Relaxed crystal structures

MgBe2Se3 (Cmc21), relaxed in HSEsol:
{"group": "Cmc2_1", "cell": {"a": 11.441, "b": 6.607, "c": 6.154}, "sites": [["Mg", "4a", 0, 0.3247, 0], ["Be", "8b", 0.1716, 0.8395, 0.0087], ["Se", "4a", 0, 0.2956, 0.4153], ["Se", "8b", 0.1864, 0.8509, 0.3705]]}
